Relaxed structures: I-42d AgGaTe2(103) on P-6c2 BaTiSi3O9(0001)

2 cells of AgGaTe2(103) on 4 of BaTiSi3O9(0001), with [010] along [11-20]; the film is strained by +4.9% and +2.2% in the plane and −3.7% along its normal. The learned potential PET-MAD placed the film on the substrate, for up to three pairs of terminations. DFT then relaxed up to 6 Å on each side of the interface, with the rest of the substrate held and the rest of the film rigid, and the same atoms of each slab alone.

The interface (28 Ag, 16 Ba, 28 Ga, 144 O, 48 Si, 56 Te and 16 Ti atoms), relaxed in r2SCAN+rVV10:
336
Lattice="6.6303 0 0 0 22.9682 0 0 0 56" pbc="T T F"
O 3.287 9.592 6.584
O 3.287 21.076 6.584
O 6.511 2.586 6.681
O 6.511 14.07 6.681
O 5.566 5.208 6.867
O 5.566 16.692 6.867
Ba 0.018 0.508 7.847
Ti 6.35 3.944 7.787
Ba 0.018 11.992 7.847
Ti 6.35 15.428 7.787
Ba 3.499 5.801 7.873
Ba 3.499 17.285 7.873
Ti 3.304 9.646 8.227
Ti 3.304 21.13 8.227
O 0.952 5.213 8.839
O 0.952 16.697 8.839
O 4.8 3.751 8.938
O 1.562 9.628 8.934
O 4.174 11.181 8.9
O 4.8 15.235 8.938
O 1.562 21.112 8.934
O 4.174 22.665 8.9
O 4.162 8.155 8.979
O 4.162 19.639 8.979
O 0.729 2.524 9.141
O 0.729 14.008 9.141
Si 0.567 5.941 10.215
O 5.629 6.492 10.248
Si 0.567 17.425 10.215
O 5.629 17.976 10.248
O 1.503 7.313 10.292
Si 1.152 8.904 10.334
O 1.503 18.797 10.292
Si 1.152 20.388 10.334
Si 3.819 0.321 10.368
O 2.272 0.823 10.373
Si 1.607 2.352 10.442
Si 4.476 3.18 10.397
Si 4.982 7.986 10.376
O 6.168 9.096 10.447
Si 3.819 11.805 10.368
O 2.272 12.307 10.373
Si 1.607 13.836 10.442
Si 4.476 14.664 10.397
Si 4.982 19.47 10.376
O 6.168 20.58 10.447
O 4.835 1.585 10.513
O 4.835 13.069 10.513
O 2.867 3.378 10.583
O 2.867 14.862 10.583
O 5.099 3.976 11.635
O 0.883 5.139 11.582
O 1.754 9.635 11.627
O 4.175 10.841 11.597
O 5.099 15.46 11.635
O 0.883 16.623 11.582
O 1.754 21.119 11.627
O 4.175 22.325 11.597
O 4.054 8.08 11.675
O 4.054 19.564 11.675
O 0.744 2.346 11.797
O 0.744 13.83 11.797
Ba 0 0 12.775
Ti 0 3.828 12.775
Ba 3.315 5.742 12.775
Ti 3.315 9.57 12.775
Ba 0 11.484 12.775
Ti 0 15.312 12.775
Ba 3.315 17.226 12.775
Ti 3.315 21.054 12.775
O 5.883 2.409 13.879
O 1.603 3.89 13.879
O 5.775 5.185 13.879
O 2.568 8.151 13.879
O 4.918 9.633 13.879
O 2.46 10.927 13.879
O 5.883 13.893 13.879
O 1.603 15.375 13.879
O 5.775 16.669 13.879
O 2.568 19.635 13.879
O 4.918 21.117 13.879
O 2.46 22.411 13.879
Si 2.817 0.252 15.221
O 4.362 0.796 15.221
O 1.823 1.566 15.221
Si 5.003 2.313 15.221
Si 2.125 3.176 15.221
O 3.76 3.38 15.221
Si 6.132 5.994 15.221
O 1.047 6.538 15.221
O 5.138 7.308 15.221
Si 1.688 8.056 15.221
Si 5.44 8.918 15.221
O 0.445 9.122 15.221
Si 2.817 11.736 15.221
O 4.362 12.28 15.221
O 1.823 13.05 15.221
Si 5.003 13.798 15.221
Si 2.125 14.66 15.221
O 3.76 14.864 15.221
Si 6.132 17.478 15.221
O 1.047 18.022 15.221
O 5.138 18.792 15.221
Si 1.688 19.54 15.221
Si 5.44 20.402 15.221
O 0.445 20.606 15.221
O 5.883 2.409 16.563
O 1.603 3.89 16.563
O 5.775 5.185 16.563
O 2.568 8.151 16.563
O 4.918 9.633 16.563
O 2.46 10.927 16.563
O 5.883 13.893 16.563
O 1.603 15.375 16.563
O 5.775 16.669 16.563
O 2.568 19.635 16.563
O 4.918 21.117 16.563
O 2.46 22.411 16.563
Ba 0 0 17.667
Ti 0 3.828 17.667
Ba 3.315 5.742 17.667
Ti 3.315 9.57 17.667
Ba 0 11.484 17.667
Ti 0 15.312 17.667
Ba 3.315 17.226 17.667
Ti 3.315 21.054 17.667
O 0.747 2.409 18.771
O 5.028 3.89 18.771
O 0.855 5.185 18.771
O 4.062 8.151 18.771
O 1.713 9.633 18.771
O 4.171 10.927 18.771
O 0.747 13.893 18.771
O 5.028 15.375 18.771
O 0.855 16.669 18.771
O 4.062 19.635 18.771
O 1.713 21.117 18.771
O 4.171 22.411 18.771
Si 3.813 0.252 20.113
O 2.268 0.796 20.113
O 4.807 1.566 20.113
Si 1.627 2.313 20.113
Si 4.505 3.176 20.113
O 2.871 3.38 20.113
Si 0.498 5.994 20.113
O 5.583 6.538 20.113
O 1.492 7.308 20.113
Si 4.942 8.056 20.113
Si 1.19 8.918 20.113
O 6.186 9.122 20.113
Si 3.813 11.736 20.113
O 2.268 12.28 20.113
O 4.807 13.05 20.113
Si 1.627 13.798 20.113
Si 4.505 14.66 20.113
O 2.871 14.864 20.113
Si 0.498 17.478 20.113
O 5.583 18.022 20.113
O 1.492 18.792 20.113
Si 4.942 19.54 20.113
Si 1.19 20.402 20.113
O 6.186 20.606 20.113
O 4.054 8.154 21.447
O 4.177 10.935 21.443
O 4.187 22.4 21.441
O 0.747 2.426 21.454
O 5.003 3.863 21.465
O 0.815 5.173 21.459
O 1.712 9.598 21.461
O 0.773 13.954 21.476
O 5.04 15.346 21.474
O 0.832 16.71 21.481
O 4.101 19.599 21.472
O 1.778 21.051 21.468
Ba 0.145 0.038 22.455
Ti 3.328 9.608 22.535
Ba 3.345 17.125 22.538
Ti 6.574 3.857 22.556
Ba 3.249 5.801 22.605
Ba 6.595 11.566 22.605
Ti 0.042 15.365 22.613
Ti 3.445 21.027 22.559
O 5.587 5.049 23.63
O 4.923 9.764 23.609
O 2.324 10.881 23.556
O 5.092 21.275 23.607
O 1.501 3.989 23.731
O 1.56 15.53 23.708
O 2.543 22.204 23.69
O 5.846 2.354 23.751
O 2.789 8.224 23.811
O 6.002 14.049 23.835
O 5.734 16.788 23.787
O 2.892 19.484 23.792
O 0.932 6.568 24.316
O 1.814 1.495 24.391
O 4.273 12.328 24.486
O 5.133 7.332 24.69
O 1.777 13.103 24.722
Si 1.591 7.97 24.806
O 0.469 9.122 24.811
Si 2.74 11.8 24.794
O 0.756 20.603 24.75
Si 2.69 0.221 24.937
Si 2.025 3.03 24.887
Si 6.082 5.984 24.867
Si 5.458 8.916 24.862
Si 4.872 13.779 24.931
O 3.711 14.908 24.864
Si 5.755 20.674 24.94
Si 4.872 2.236 25
Si 2.053 14.704 25.032
Si 6.087 17.692 25.05
O 5.31 19.117 25.014
Si 1.852 19.445 24.991
O 4.22 0.758 25.116
O 3.643 3.303 25.075
O 1.071 18.012 25.118
O 2.679 11.084 26.226
O 5.01 9.436 26.3
O 5.584 21.579 26.257
O 2.072 22.653 26.302
O 1.348 3.165 26.36
O 1.53 15.162 26.44
Ga 0.38 22.482 27.009
Ga 4.264 10.905 27.111
Te 6.394 2.258 27.167
Ag 6.002 5.425 27.188
Te 1.909 7.019 27.18
Te 4.943 17.072 27.265
Ag 2.825 18.879 27.306
Te 5.436 13.261 27.357
Ag 2.651 13.932 27.968
Ag 6.483 8.496 28.226
Te 1.289 20.638 28.681
Ga 6.321 18.505 29.079
Ga 3.371 7.527 29.25
Te 1.671 16.768 29.378
Te 4.397 9.87 29.469
Te 4.785 5.305 29.596
Te 5.104 0.703 30.156
Te 1.788 12.437 30.173
Ag 0.082 14.556 30.184
Ag 3.599 2.925 30.51
Ag 0.293 10.205 30.698
Ag 3.295 21.625 30.706
Te 4.797 19.235 31.081
Te 1.53 7.752 31.156
Ga 6.516 5.746 31.533
Ga 3.153 17.199 31.51
Te 1.345 3.576 31.93
Te 4.66 15.06 31.93
Ga 6.499 1.394 32.351
Ga 3.184 12.878 32.351
Te 4.812 10.795 32.77
Te 1.497 22.279 32.77
Ag 3.233 8.507 33.18
Ag 6.549 19.992 33.18
Te 4.939 6.307 33.557
Te 1.624 17.791 33.557
Ag 3.244 4.103 33.939
Ag 6.559 15.587 33.939
Te 4.809 1.807 34.346
Te 1.494 13.291 34.346
Ga 6.5 11.206 34.769
Ga 3.185 22.69 34.769
Te 1.345 9.024 35.198
Te 4.66 20.509 35.198
Ga 6.499 6.842 35.619
Ga 3.184 18.326 35.619
Te 1.497 4.759 36.038
Te 4.812 16.243 36.038
Ag 6.549 2.472 36.448
Ag 3.233 13.956 36.448
Te 1.624 0.271 36.825
Te 4.939 11.755 36.825
Ag 3.244 9.551 37.206
Ag 6.559 21.035 37.206
Te 4.809 7.255 37.614
Te 1.494 18.739 37.614
Ga 3.185 5.171 38.037
Ga 6.5 16.655 38.037
Te 4.66 2.989 38.466
Te 1.345 14.473 38.466
Ga 3.184 0.806 38.887
Ga 6.499 12.291 38.887
Te 1.497 10.208 39.306
Te 4.812 21.692 39.306
Ag 6.549 7.92 39.716
Ag 3.233 19.404 39.716
Te 1.624 5.72 40.093
Te 4.939 17.204 40.093
Ag 6.559 3.516 40.474
Ag 3.244 15 40.474
Te 1.494 1.22 40.882
Te 4.809 12.704 40.882
Ga 3.185 10.619 41.305
Ga 6.5 22.103 41.305
Te 4.66 8.437 41.734
Te 1.345 19.922 41.734
Ga 3.184 6.255 42.155
Ga 6.499 17.739 42.155
Te 4.812 4.172 42.574
Te 1.497 15.656 42.574
Ag 3.233 1.885 42.984
Ag 6.549 13.369 42.984
Te 1.624 11.168 43.36
Te 4.939 22.652 43.36
Ag 6.559 8.964 43.742
Ag 3.244 20.448 43.742
Te 1.515 6.692 44.18
Te 4.83 18.176 44.18
Ga 6.463 4.642 44.575
Ga 3.148 16.126 44.575
Te 1.362 2.487 44.987
Te 4.677 13.971 44.987
Ga 6.467 0.383 45.423
Ga 3.152 11.867 45.423
Te 4.707 9.68 45.8
Te 1.392 21.165 45.8
Ag 3.235 7.345 46.35
Ag 6.55 18.829 46.35
Te 4.948 5.139 46.675
Te 1.633 16.623 46.675
Ag 3.019 2.923 47.206
Ga 0.244 9.974 47.162
Ag 6.334 14.407 47.206
Ga 3.559 21.458 47.162
Te 4.825 0.719 47.455
Te 1.51 12.203 47.455
Ga 0.419 5.602 48.149
Ga 3.735 17.087 48.149
Te 1.389 8.027 48.414
Te 4.704 19.511 48.414
Te 1.773 3.99 49.421
Te 5.088 15.474 49.421

The strained slab of I-42d AgGaTe2(103) alone (28 Ag, 28 Ga and 56 Te atoms), relaxed in r2SCAN+rVV10:
112
Lattice="6.6303 0 0 0 22.9682 0 0 0 35.84" pbc="T T F"
Te 1.946 6.749 6.617
Te 5.258 18.234 6.621
Te 1.666 2.184 7.263
Te 4.985 13.66 7.261
Ag 0.127 8.393 7.595
Ag 3.45 19.884 7.61
Ag 0.598 4.656 7.802
Ag 3.922 16.132 7.808
Ga 0.355 0.498 8.541
Te 4.533 9.507 8.521
Ga 3.671 11.975 8.539
Te 1.212 20.996 8.509
Ga 3.109 7.214 8.844
Ga 6.426 18.698 8.845
Te 4.87 5.212 9.255
Te 1.558 16.696 9.255
Ag 3.055 3.041 9.531
Ag 6.367 14.531 9.529
Te 4.93 0.812 10.089
Te 1.618 12.298 10.087
Ag 6.612 9.969 10.409
Ag 3.287 21.448 10.402
Te 1.54 7.695 10.926
Te 4.855 19.181 10.927
Ga 6.475 5.671 11.294
Ga 3.16 17.156 11.294
Te 1.376 3.542 11.745
Te 4.691 15.026 11.745
Ga 6.53 1.36 12.166
Ga 3.215 12.844 12.166
Te 4.844 10.761 12.585
Te 1.528 22.245 12.585
Ag 3.265 8.473 12.995
Ag 6.58 19.958 12.995
Te 4.97 6.273 13.371
Te 1.655 17.757 13.371
Ag 3.275 4.069 13.753
Ag 6.59 15.553 13.753
Te 4.84 1.773 14.161
Te 1.525 13.257 14.161
Ga 6.532 11.172 14.584
Ga 3.216 22.656 14.584
Te 1.376 8.991 15.013
Te 4.691 20.475 15.013
Ga 6.53 6.808 15.434
Ga 3.215 18.292 15.434
Te 1.528 4.725 15.853
Te 4.844 16.209 15.853
Ag 6.58 2.438 16.263
Ag 3.265 13.922 16.263
Te 1.655 0.237 16.639
Te 4.97 11.721 16.639
Ag 3.275 9.517 17.021
Ag 6.59 21.001 17.021
Te 4.84 7.221 17.429
Te 1.525 18.706 17.429
Ga 3.216 5.137 17.852
Ga 6.532 16.621 17.852
Te 4.691 2.955 18.281
Te 1.376 14.439 18.281
Ga 3.215 0.772 18.702
Ga 6.53 12.257 18.702
Te 1.528 10.174 19.121
Te 4.844 21.658 19.121
Ag 6.58 7.886 19.531
Ag 3.265 19.37 19.531
Te 1.655 5.686 19.907
Te 4.97 17.17 19.907
Ag 6.59 3.482 20.289
Ag 3.275 14.966 20.289
Te 1.525 1.186 20.697
Te 4.84 12.67 20.697
Ga 3.216 10.585 21.12
Ga 6.532 22.069 21.12
Te 4.691 8.403 21.549
Te 1.376 19.887 21.549
Ga 3.215 6.221 21.97
Ga 6.53 17.705 21.97
Te 4.844 4.138 22.389
Te 1.528 15.622 22.389
Ag 3.265 1.851 22.799
Ag 6.58 13.335 22.799
Te 1.655 11.134 23.175
Te 4.97 22.619 23.175
Ag 6.59 8.93 23.557
Ag 3.275 20.414 23.557
Te 1.546 6.658 23.995
Te 4.861 18.142 23.995
Ga 6.494 4.608 24.39
Ga 3.179 16.092 24.39
Te 1.393 2.453 24.802
Te 4.708 13.937 24.802
Ga 6.498 0.349 25.238
Ga 3.183 11.833 25.238
Te 4.738 9.646 25.615
Te 1.423 21.131 25.615
Ag 3.266 7.311 26.165
Ag 6.581 18.795 26.165
Te 4.979 5.105 26.49
Te 1.664 16.589 26.49
Ag 3.05 2.889 27.02
Ga 0.275 9.94 26.977
Ag 6.365 14.373 27.02
Ga 3.59 21.424 26.977
Te 4.856 0.685 27.27
Te 1.541 12.169 27.27
Ga 0.451 5.568 27.964
Ga 3.766 17.052 27.964
Te 1.42 7.993 28.229
Te 4.735 19.477 28.229
Te 1.804 3.956 29.236
Te 5.12 15.44 29.236
